Relaxed structures from a DFT study of these cases:
- the reaction SiMe3(OMe) → SiMe3* + OMe* (SiMe3(OMe) = methoxytrimethylsilane) on bare W(110)
- the reaction SiMe3(OMe) → C4H11OSi* + H* (by C-H scission; SiMe3(OMe) = methoxytrimethylsilane) on bare W(110)
- methoxytrimethylsilane adsorbed on bare W(110)

They can include metastable forms and reference structures, such as a clean host or a free molecule. Learned potentials proposed many of the starting structures, and made any amorphous part.

A slab (C4H12OSiW64), relaxed in r2SCAN+rVV10 with the first 32 atoms held:
82
Lattice="10.9511 0 0 -3.6504 10.3248 0 0 0 27.5" pbc="T T F"
W 0.913 1.291 6
W 3.65 1.291 6
W 6.388 1.291 6
W 9.126 1.291 6
W 0 3.872 6
W 2.738 3.872 6
W 5.476 3.872 6
W 8.213 3.872 6
W -0.913 6.453 6
W 1.825 6.453 6
W 4.563 6.453 6
W 7.301 6.453 6
W -1.825 9.034 6
W 0.913 9.034 6
W 3.65 9.034 6
W 6.388 9.034 6
W 0 0 8.235
W 2.738 0 8.235
W 5.476 0 8.235
W 8.213 0 8.235
W -0.913 2.581 8.235
W 1.825 2.581 8.235
W 4.563 2.581 8.235
W 7.301 2.581 8.235
W -1.825 5.162 8.235
W 0.913 5.162 8.235
W 3.65 5.162 8.235
W 6.388 5.162 8.235
W -2.738 7.744 8.235
W 0 7.744 8.235
W 2.738 7.744 8.235
W 5.476 7.744 8.235
W 0.913 1.29 10.481
W 3.652 1.288 10.475
W 6.388 1.291 10.471
W 9.124 1.292 10.478
W -0.003 3.872 10.474
W 2.74 3.875 10.481
W 5.463 3.881 10.483
W 8.214 3.871 10.471
W 1.837 6.445 10.483
W -0.912 6.453 10.47
W 4.562 6.452 10.486
W 7.297 6.456 10.476
W -1.823 9.033 10.478
W 0.912 9.034 10.472
W 3.655 9.031 10.478
W 6.388 9.035 10.479
W 0.005 0.007 12.642
W 5.479 0 12.645
W 8.212 0.02 12.628
W 1.82 2.571 12.632
W 4.56 2.564 12.621
W 7.298 2.581 12.646
W 10.033 2.583 12.642
W 6.404 5.149 12.61
W 0.894 5.154 12.617
W 9.123 5.165 12.644
W -2.719 7.747 12.625
W 0.001 7.741 12.647
W 2.72 7.757 12.611
W -0.907 10.321 12.643
W 5.479 7.748 12.683
W 3.649 5.162 12.775
H 6.171 7.146 14.812
H 4.639 8.155 14.903
O 3.584 5.169 15.069
H 2.89 3.221 15.258
H 1.665 4.497 15.52
C 5.34 7.502 15.457
C 2.701 4.202 15.698
H 6.353 4.532 16.248
Si 4.449 6.077 16.241
H 5.812 8.141 16.209
H 2.893 4.157 16.772
H 2.434 7.334 16.87
C 5.674 4.916 17.015
C 3.198 6.783 17.425
H 5.207 4.06 17.505
H 6.277 5.441 17.761
H 2.696 6.044 18.049
H 3.695 7.494 18.091

A slab (C4H12OSiW64), relaxed in r2SCAN+rVV10 with the first 32 atoms held:
82
Lattice="10.9511 0 0 -3.6504 10.3248 0 0 0 27.5" pbc="T T F"
W 0.913 1.291 6
W 3.65 1.291 6
W 6.388 1.291 6
W 9.126 1.291 6
W 0 3.872 6
W 2.738 3.872 6
W 5.476 3.872 6
W 8.213 3.872 6
W -0.913 6.453 6
W 1.825 6.453 6
W 4.563 6.453 6
W 7.301 6.453 6
W -1.825 9.034 6
W 0.913 9.034 6
W 3.65 9.034 6
W 6.388 9.034 6
W 0 0 8.235
W 2.738 0 8.235
W 5.476 0 8.235
W 8.213 0 8.235
W -0.913 2.581 8.235
W 1.825 2.581 8.235
W 4.563 2.581 8.235
W 7.301 2.581 8.235
W -1.825 5.162 8.235
W 0.913 5.162 8.235
W 3.65 5.162 8.235
W 6.388 5.162 8.235
W -2.738 7.744 8.235
W 0 7.744 8.235
W 2.738 7.744 8.235
W 5.476 7.744 8.235
W 0.912 1.291 10.479
W 3.651 1.292 10.476
W 6.388 1.292 10.472
W 9.125 1.29 10.48
W -0.001 3.872 10.475
W 2.74 3.87 10.482
W 5.461 3.881 10.486
W 8.212 3.871 10.474
W 1.837 6.444 10.485
W 4.561 6.449 10.48
W -0.913 6.455 10.473
W 7.301 6.451 10.476
W -1.823 9.035 10.48
W 0.914 9.033 10.473
W 3.651 9.035 10.473
W 6.39 9.035 10.48
W 0 0 12.647
W 8.216 0.008 12.641
W 1.813 2.572 12.64
W 4.562 2.575 12.636
W 7.306 2.585 12.632
W 10.028 2.578 12.638
W 0.889 5.157 12.612
W 6.398 5.179 12.626
W 9.124 5.163 12.643
W -2.73 7.743 12.648
W -0.003 7.742 12.643
W 2.738 7.76 12.626
W 5.493 7.758 12.623
W -0.911 10.315 12.637
W 1.824 10.323 12.631
W 3.652 5.154 12.764
O 3.463 5.323 15.047
H 2.62 7.218 14.978
H 4.827 2.213 15.082
H 1.8 2.332 15.162
H 4.366 7.157 15.421
C 3.396 6.673 15.545
H 5.807 3.475 15.846
H 0.94 3.741 15.811
C 4.879 2.907 15.935
C 1.794 3.079 15.97
Si 3.396 4.001 16.146
H 3.091 6.687 16.589
H 4.954 2.263 16.819
H 1.61 2.508 16.887
C 3.472 4.699 17.879
H 4.347 5.33 18.051
H 2.58 5.257 18.167
H 3.549 3.846 18.56

A slab (C4H12OSiW64), relaxed in r2SCAN+rVV10 with the first 32 atoms held:
82
Lattice="10.9511 0 0 -3.6504 10.3248 0 0 0 27.5" pbc="T T F"
W 0.913 1.291 6
W 3.65 1.291 6
W 6.388 1.291 6
W 9.126 1.291 6
W 0 3.872 6
W 2.738 3.872 6
W 5.476 3.872 6
W 8.213 3.872 6
W -0.913 6.453 6
W 1.825 6.453 6
W 4.563 6.453 6
W 7.301 6.453 6
W -1.825 9.034 6
W 0.913 9.034 6
W 3.65 9.034 6
W 6.388 9.034 6
W 0 0 8.235
W 2.738 0 8.235
W 5.476 0 8.235
W 8.213 0 8.235
W -0.913 2.581 8.235
W 1.825 2.581 8.235
W 4.563 2.581 8.235
W 7.301 2.581 8.235
W -1.825 5.162 8.235
W 0.913 5.162 8.235
W 3.65 5.162 8.235
W 6.388 5.162 8.235
W -2.738 7.744 8.235
W 0 7.744 8.235
W 2.738 7.744 8.235
W 5.476 7.744 8.235
W 0.911 1.29 10.477
W 3.652 1.291 10.475
W 6.386 1.294 10.473
W 9.125 1.289 10.479
W -0.002 3.873 10.474
W 2.742 3.871 10.481
W 5.46 3.88 10.488
W 8.213 3.871 10.475
W 1.838 6.443 10.485
W 4.561 6.449 10.48
W -0.913 6.454 10.475
W 7.302 6.451 10.476
W -1.823 9.036 10.481
W 0.914 9.032 10.473
W 3.651 9.035 10.472
W 6.39 9.034 10.479
W 8.216 0.009 12.641
W 1.805 2.566 12.621
W 7.311 2.586 12.629
W 10.033 2.579 12.646
W 0.894 5.147 12.617
W -1.825 5.163 12.644
W 6.404 5.182 12.626
W -0.004 7.737 12.641
W 2.737 7.761 12.627
W 5.496 7.762 12.618
W -0.915 10.312 12.636
W 1.825 10.317 12.626
W -0.001 0 12.65
W 4.554 2.57 12.654
W -2.731 7.743 12.651
W 3.659 5.166 12.76
H 4.096 2.143 14.902
H 2.5 7.176 14.935
O 3.555 5.387 15.044
H 5.577 3.047 15.406
H 4.232 7.314 15.437
C 3.319 6.724 15.524
C 4.573 2.737 15.706
H 1.317 3.233 15.695
Si 3.537 4.169 16.257
H 4.68 2.022 16.53
C 1.77 3.709 16.57
H 2.977 6.708 16.561
H 1.162 4.584 16.814
H 1.7 3.008 17.407
H 5.294 5.387 17.51
C 4.357 4.887 17.772
H 3.74 5.591 18.332
H 4.607 4.066 18.449

A slab (C4H12OSiW64), relaxed in r2SCAN+rVV10 with the first 32 atoms held:
82
Lattice="10.9511 0 0 -3.6504 10.3248 0 0 0 27.5" pbc="T T F"
W 0.913 1.291 6
W 3.65 1.291 6
W 6.388 1.291 6
W 9.126 1.291 6
W 0 3.872 6
W 2.738 3.872 6
W 5.476 3.872 6
W 8.213 3.872 6
W -0.913 6.453 6
W 1.825 6.453 6
W 4.563 6.453 6
W 7.301 6.453 6
W -1.825 9.034 6
W 0.913 9.034 6
W 3.65 9.034 6
W 6.388 9.034 6
W 0 0 8.235
W 2.738 0 8.235
W 5.476 0 8.235
W 8.213 0 8.235
W -0.913 2.581 8.235
W 1.825 2.581 8.235
W 4.563 2.581 8.235
W 7.301 2.581 8.235
W -1.825 5.162 8.235
W 0.913 5.162 8.235
W 3.65 5.162 8.235
W 6.388 5.162 8.235
W -2.738 7.744 8.235
W 0 7.744 8.235
W 2.738 7.744 8.235
W 5.476 7.744 8.235
W 0.927 1.282 10.488
W 3.647 1.292 10.481
W 6.39 1.29 10.474
W 9.128 1.291 10.474
W 0.001 3.869 10.472
W 2.737 3.871 10.476
W 5.477 3.872 10.478
W 8.214 3.873 10.479
W -0.912 6.452 10.473
W 1.824 6.455 10.473
W 4.56 6.452 10.481
W 7.299 6.453 10.479
W -1.823 9.038 10.481
W 0.899 9.043 10.484
W 3.651 9.032 10.474
W 6.388 9.037 10.476
W 5.497 0.01 12.612
W 1.833 2.59 12.647
W 4.58 2.593 12.63
W 7.308 2.583 12.641
W 10.031 2.576 12.63
W 0.912 5.167 12.626
W 3.651 5.171 12.638
W 6.388 5.162 12.648
W 9.124 5.152 12.641
W -0.003 7.726 12.63
W 2.742 7.748 12.641
W 5.468 7.742 12.649
W 8.193 7.725 12.618
W 4.563 10.322 12.643
W 7.287 10.307 12.627
W 2.739 0.006 12.762
H -0.794 8.082 14.873
H 1.894 3.051 14.968
O -0.817 10.14 15.056
H 4.812 2.581 15.373
H 0.669 1.929 15.635
H 0.699 8.795 15.583
C -0.391 8.854 15.553
C 1.649 2.376 15.808
H 5.436 1.051 15.978
C 4.675 1.818 16.149
Si 2.957 1.116 16.176
H -0.824 8.665 16.534
H 1.565 3.051 16.668
H 4.894 2.298 17.109
C 2.594 0.417 17.869
H -2.004 10.2 17.9
H -0.271 10.089 18.252
H 2.509 1.259 18.562

A slab (C4H12OSiW64), relaxed in r2SCAN+rVV10 with the first 32 atoms held:
82
Lattice="10.9511 0 0 -3.6504 10.3248 0 0 0 27.5" pbc="T T F"
W 0.913 1.291 6
W 3.65 1.291 6
W 6.388 1.291 6
W 9.126 1.291 6
W 0 3.872 6
W 2.738 3.872 6
W 5.476 3.872 6
W 8.213 3.872 6
W -0.913 6.453 6
W 1.825 6.453 6
W 4.563 6.453 6
W 7.301 6.453 6
W -1.825 9.034 6
W 0.913 9.034 6
W 3.65 9.034 6
W 6.388 9.034 6
W 0 0 8.235
W 2.738 0 8.235
W 5.476 0 8.235
W 8.213 0 8.235
W -0.913 2.581 8.235
W 1.825 2.581 8.235
W 4.563 2.581 8.235
W 7.301 2.581 8.235
W -1.825 5.162 8.235
W 0.913 5.162 8.235
W 3.65 5.162 8.235
W 6.388 5.162 8.235
W -2.738 7.744 8.235
W 0 7.744 8.235
W 2.738 7.744 8.235
W 5.476 7.744 8.235
W 0.913 1.289 10.478
W 3.652 1.289 10.474
W 6.39 1.291 10.475
W 9.126 1.293 10.481
W 0 3.872 10.477
W 2.736 3.875 10.48
W 5.462 3.88 10.485
W 8.212 3.873 10.474
W 1.838 6.441 10.487
W 4.56 6.45 10.481
W -0.91 6.453 10.473
W 7.301 6.453 10.473
W -1.826 9.033 10.48
W 0.913 9.033 10.475
W 3.648 9.034 10.476
W 6.387 9.036 10.479
W 0 0 12.65
W 5.477 0 12.644
W 8.212 0.007 12.65
W 1.82 2.562 12.628
W 4.559 2.558 12.614
W 7.299 2.576 12.641
W 10.031 2.576 12.639
W 0.908 5.152 12.647
W 6.404 5.167 12.629
W 9.122 5.161 12.628
W -2.731 7.75 12.641
W 0.002 7.752 12.63
W 2.751 7.762 12.627
W 5.484 7.768 12.62
W -0.913 10.318 12.644
W 3.645 5.167 12.762
H 5.933 4.785 14.932
H 0.528 4.879 14.968
O 3.883 5.098 15.045
H 2.141 2.3 15.427
H 5.418 6.445 15.426
C 5.211 5.378 15.523
H 1.135 6.44 15.607
C 1.065 5.368 15.801
Si 2.707 4.608 16.202
H 3.649 2.319 16.333
C 2.648 2.756 16.284
H 5.328 5.061 16.559
H 0.399 5.224 16.661
H 2.101 2.449 17.181
H 3.488 6.359 17.798
C 3.233 5.299 17.857
H 4.068 4.769 18.316
H 2.382 5.206 18.538

A slab (C4H12OSiW64), relaxed in r2SCAN+rVV10 with the first 32 atoms held:
82
Lattice="10.9511 0 0 -3.6504 10.3248 0 0 0 27.5" pbc="T T F"
W 0.913 1.291 6
W 3.65 1.291 6
W 6.388 1.291 6
W 9.126 1.291 6
W 0 3.872 6
W 2.738 3.872 6
W 5.476 3.872 6
W 8.213 3.872 6
W -0.913 6.453 6
W 1.825 6.453 6
W 4.563 6.453 6
W 7.301 6.453 6
W -1.825 9.034 6
W 0.913 9.034 6
W 3.65 9.034 6
W 6.388 9.034 6
W 0 0 8.235
W 2.738 0 8.235
W 5.476 0 8.235
W 8.213 0 8.235
W -0.913 2.581 8.235
W 1.825 2.581 8.235
W 4.563 2.581 8.235
W 7.301 2.581 8.235
W -1.825 5.162 8.235
W 0.913 5.162 8.235
W 3.65 5.162 8.235
W 6.388 5.162 8.235
W -2.738 7.744 8.235
W 0 7.744 8.235
W 2.738 7.744 8.235
W 5.476 7.744 8.235
W 0.913 1.293 10.481
W 3.651 1.29 10.478
W 6.39 1.289 10.474
W 9.128 1.29 10.474
W -0.002 3.872 10.473
W 2.739 3.873 10.477
W 5.473 3.874 10.483
W 8.201 3.881 10.484
W 4.576 6.443 10.486
W 7.298 6.449 10.481
W -0.912 6.453 10.473
W 1.827 6.453 10.471
W -1.825 9.036 10.479
W 0.912 9.033 10.478
W 3.651 9.032 10.473
W 6.386 9.034 10.477
W -0.001 0.007 12.649
W 2.738 -0.001 12.647
W 1.816 2.577 12.638
W 4.558 2.563 12.638
W 7.303 2.557 12.61
W 10.037 2.576 12.642
W -1.81 5.171 12.63
W 0.907 5.161 12.626
W 3.644 5.155 12.643
W 0.008 7.747 12.641
W -2.728 7.766 12.622
W 2.739 7.751 12.628
W 5.488 7.759 12.626
W 1.826 10.315 12.638
W 4.565 10.324 12.644
W 6.381 5.158 12.764
H 8.515 5.773 14.904
H 3.179 5.094 14.99
O 6.571 5.098 15.061
H 4.486 2.386 15.219
H 8.341 4.134 15.623
C 7.916 5.139 15.58
H 3.924 6.54 15.721
C 3.775 5.466 15.842
H 6.1 2.179 15.907
C 5.15 2.705 16.035
Si 5.356 4.548 16.147
H 7.931 5.614 16.56
H 3.123 5.308 16.71
H 4.686 2.34 16.957
C 5.922 4.977 17.874
H 6.14 6.041 17.994
H 6.792 4.407 18.202
H 5.102 4.735 18.555

A slab (C4H12OSiW64), relaxed in r2SCAN+rVV10 with the first 32 atoms held:
82
Lattice="10.9511 0 0 -3.6504 10.3248 0 0 0 27.5" pbc="T T F"
W 0.913 1.291 6
W 3.65 1.291 6
W 6.388 1.291 6
W 9.126 1.291 6
W 0 3.872 6
W 2.738 3.872 6
W 5.476 3.872 6
W 8.213 3.872 6
W -0.913 6.453 6
W 1.825 6.453 6
W 4.563 6.453 6
W 7.301 6.453 6
W -1.825 9.034 6
W 0.913 9.034 6
W 3.65 9.034 6
W 6.388 9.034 6
W 0 0 8.235
W 2.738 0 8.235
W 5.476 0 8.235
W 8.213 0 8.235
W -0.913 2.581 8.235
W 1.825 2.581 8.235
W 4.563 2.581 8.235
W 7.301 2.581 8.235
W -1.825 5.162 8.235
W 0.913 5.162 8.235
W 3.65 5.162 8.235
W 6.388 5.162 8.235
W -2.738 7.744 8.235
W 0 7.744 8.235
W 2.738 7.744 8.235
W 5.476 7.744 8.235
W 0.915 1.288 10.477
W 3.651 1.286 10.471
W 6.388 1.29 10.477
W 9.128 1.289 10.482
W -0.006 3.857 10.466
W 2.736 3.873 10.489
W 5.464 3.881 10.481
W 8.211 3.873 10.476
W -0.908 6.449 10.486
W 1.836 6.439 10.482
W 4.561 6.453 10.485
W 7.302 6.456 10.47
W -1.823 9.032 10.479
W 0.916 9.026 10.482
W 3.663 9.044 10.46
W 6.391 9.034 10.479
W 0.009 0.005 12.644
W 8.219 0 12.632
W -0.893 2.583 12.649
W 1.846 2.572 12.631
W 4.563 2.558 12.632
W 7.301 2.584 12.639
W 6.4 5.172 12.631
W 9.102 5.173 12.646
W 2.746 7.733 12.629
W 5.467 7.739 12.637
W -0.9 10.309 12.649
W 1.823 10.323 12.634
W 0.942 5.173 12.687
W 8.215 7.734 12.65
W -0.047 7.755 12.669
W 3.705 5.103 12.782
H -0.548 4.289 13.727
C 1.303 6.792 14.337
H 2.157 7.56 14.535
H 0.438 7.342 14.807
O 3.473 5.201 15.022
H 1.036 3.36 15.586
H 5.436 4.997 15.615
H 4.464 3.503 15.685
Si 1.98 5.667 15.69
C 4.46 4.58 15.869
C 1 4.204 16.277
H -0.052 4.48 16.397
H 4.229 4.786 16.916
H 3.06 7.561 16.87
C 2.358 6.77 17.146
H 1.374 3.88 17.252
H 1.434 7.249 17.483
H 2.768 6.229 18.001

A slab (C4H12OSiW64), relaxed in r2SCAN+rVV10 with the first 32 atoms held:
82
Lattice="10.9511 0 0 -3.6504 10.3248 0 0 0 27.5" pbc="T T F"
W 0.913 1.291 6
W 3.65 1.291 6
W 6.388 1.291 6
W 9.126 1.291 6
W 0 3.872 6
W 2.738 3.872 6
W 5.476 3.872 6
W 8.213 3.872 6
W -0.913 6.453 6
W 1.825 6.453 6
W 4.563 6.453 6
W 7.301 6.453 6
W -1.825 9.034 6
W 0.913 9.034 6
W 3.65 9.034 6
W 6.388 9.034 6
W 0 0 8.235
W 2.738 0 8.235
W 5.476 0 8.235
W 8.213 0 8.235
W -0.913 2.581 8.235
W 1.825 2.581 8.235
W 4.563 2.581 8.235
W 7.301 2.581 8.235
W -1.825 5.162 8.235
W 0.913 5.162 8.235
W 3.65 5.162 8.235
W 6.388 5.162 8.235
W -2.738 7.744 8.235
W 0 7.744 8.235
W 2.738 7.744 8.235
W 5.476 7.744 8.235
W 0.911 1.292 10.476
W 3.653 1.296 10.477
W 6.377 1.293 10.478
W 9.124 1.292 10.47
W -0.011 3.871 10.46
W 2.744 3.872 10.489
W 5.483 3.866 10.484
W 8.208 3.882 10.478
W -0.91 6.449 10.481
W 4.565 6.447 10.489
W 7.296 6.449 10.477
W 1.824 6.454 10.489
W -1.825 9.034 10.481
W 0.917 9.033 10.481
W 3.647 9.044 10.46
W 6.386 9.036 10.476
W 2.729 0.003 12.64
W 10.937 0.01 12.644
W -0.915 2.597 12.629
W 1.801 2.569 12.613
W 7.315 2.572 12.639
W 3.687 5.136 12.628
W -1.79 5.176 12.628
W -0.068 7.792 12.642
W 5.479 7.77 12.613
W 8.206 7.752 12.64
W 1.825 10.287 12.629
W 4.548 10.323 12.629
W 4.536 2.578 12.747
W 0.889 5.161 12.676
W 6.381 5.188 12.748
W 2.73 7.766 12.675
O 2.385 6.057 14.037
H 3.658 2.383 14.702
H 6.266 6.08 14.701
Si 6.18 3.372 14.842
C 4.484 2.683 15.403
C 6.266 5.202 15.402
C 2.368 6.069 15.475
H 2.26 5.042 15.829
H 3.301 6.512 15.829
H 1.518 6.671 15.801
H 7.381 1.438 15.904
H 8.403 2.881 15.903
H 4.669 1.773 15.978
C 7.383 2.52 16.039
H 4.008 3.435 16.037
H 7.189 5.332 15.972
H 5.402 5.398 16.042
H 7.061 2.749 17.062
